Relaxed crystal structures

Hf5AlPb2 (I4/mcm), relaxed in r2SCAN+rVV10:
{"group": "I4/mcm", "cell": {"a": 11.098, "c": 5.527}, "sites": [["Hf", "4b", 0, 0.5, 0.25], ["Hf", "16k", 0.0747, 0.2134, 0], ["Al", "4a", 0, 0, 0.25], ["Pb", "8h", 0.1656, 0.6656, 0]]}

HfAl7 (P4/mmm), relaxed in r2SCAN+rVV10:
{"group": "P4/mmm", "cell": {"a": 4.008, "c": 16.285}, "sites": [["Hf", "2g", 0, 0, 0.1235], ["Al", "2h", 0.5, 0.5, 0.1287], ["Al", "2f", 0, 0.5, 0], ["Al", "4i", 0, 0.5, 0.255], ["Al", "2g", 0, 0, 0.3789], ["Al", "2h", 0.5, 0.5, 0.3768], ["Al", "2e", 0, 0.5, 0.5]]}

HfPb9 (P4/mmm), relaxed in r2SCAN+rVV10:
{"group": "P4/mmm", "cell": {"a": 3.37, "c": 25.572}, "sites": [["Hf", "1a", 0, 0, 0], ["Pb", "2h", 0.5, 0.5, 0.0842], ["Pb", "2g", 0, 0, 0.1934], ["Pb", "2h", 0.5, 0.5, 0.2937], ["Pb", "2g", 0, 0, 0.3974], ["Pb", "1d", 0.5, 0.5, 0.5]]}

Hf6AlPb2 (P-62m), relaxed in r2SCAN+rVV10:
{"group": "P-62m", "cell": {"a": 7.64, "c": 3.88}, "sites": [["Hf", "3g", 0.2422, 0, 0.5], ["Hf", "3f", 0.6096, 0, 0], ["Al", "1a", 0, 0, 0], ["Pb", "2d", "1/3", "2/3", 0.5]]}

Hf2Pb (I4/mmm), relaxed in PBEsol:
{"group": "I4/mmm", "cell": {"a": 4.126, "c": 15.783}, "sites": [["Hf", "4c", 0, 0.5, 0], ["Hf", "4e", 0, 0, 0.3285], ["Pb", "4e", 0, 0, 0.1425]]}

Hf2Pb (I4/mmm), relaxed in PBEsol:
{"group": "I4/mmm", "cell": {"a": 3.142, "c": 13.842}, "sites": [["Hf", "4e", 0, 0, 0.3256], ["Pb", "2a", 0, 0, 0]]}

HfAl3 (I4/mmm), relaxed in r2SCAN+rVV10:
{"group": "I4/mmm", "cell": {"a": 3.968, "c": 17.038}, "sites": [["Hf", "4e", 0, 0, 0.1194], ["Al", "4e", 0, 0, 0.3749], ["Al", "4c", 0, 0.5, 0], ["Al", "4d", 0, 0.5, 0.25]]}

HfAl3 (I4/mmm), relaxed in PBEsol:
{"group": "I4/mmm", "cell": {"a": 3.965, "c": 17.043}, "sites": [["Hf", "4e", 0, 0, 0.1194], ["Al", "4e", 0, 0, 0.3751], ["Al", "4c", 0, 0.5, 0], ["Al", "4d", 0, 0.5, 0.25]]}

Hf4Al3Pb (Pmm2), relaxed in PBEsol:
{"group": "Pmm2", "cell": {"a": 3.272, "b": 4.322, "c": 11.072}, "sites": [["Hf", "1a", 0, 0, 0.155], ["Hf", "1b", 0, 0.5, 0.8415], ["Hf", "1c", 0.5, 0, 0.6749], ["Hf", "1d", 0.5, 0.5, 0.321], ["Pb", "1a", 0, 0, 0.4294], ["Al", "1b", 0, 0.5, 0.5881], ["Al", "1c", 0.5, 0, 0.9303], ["Al", "1d", 0.5, 0.5, 0.0675]]}
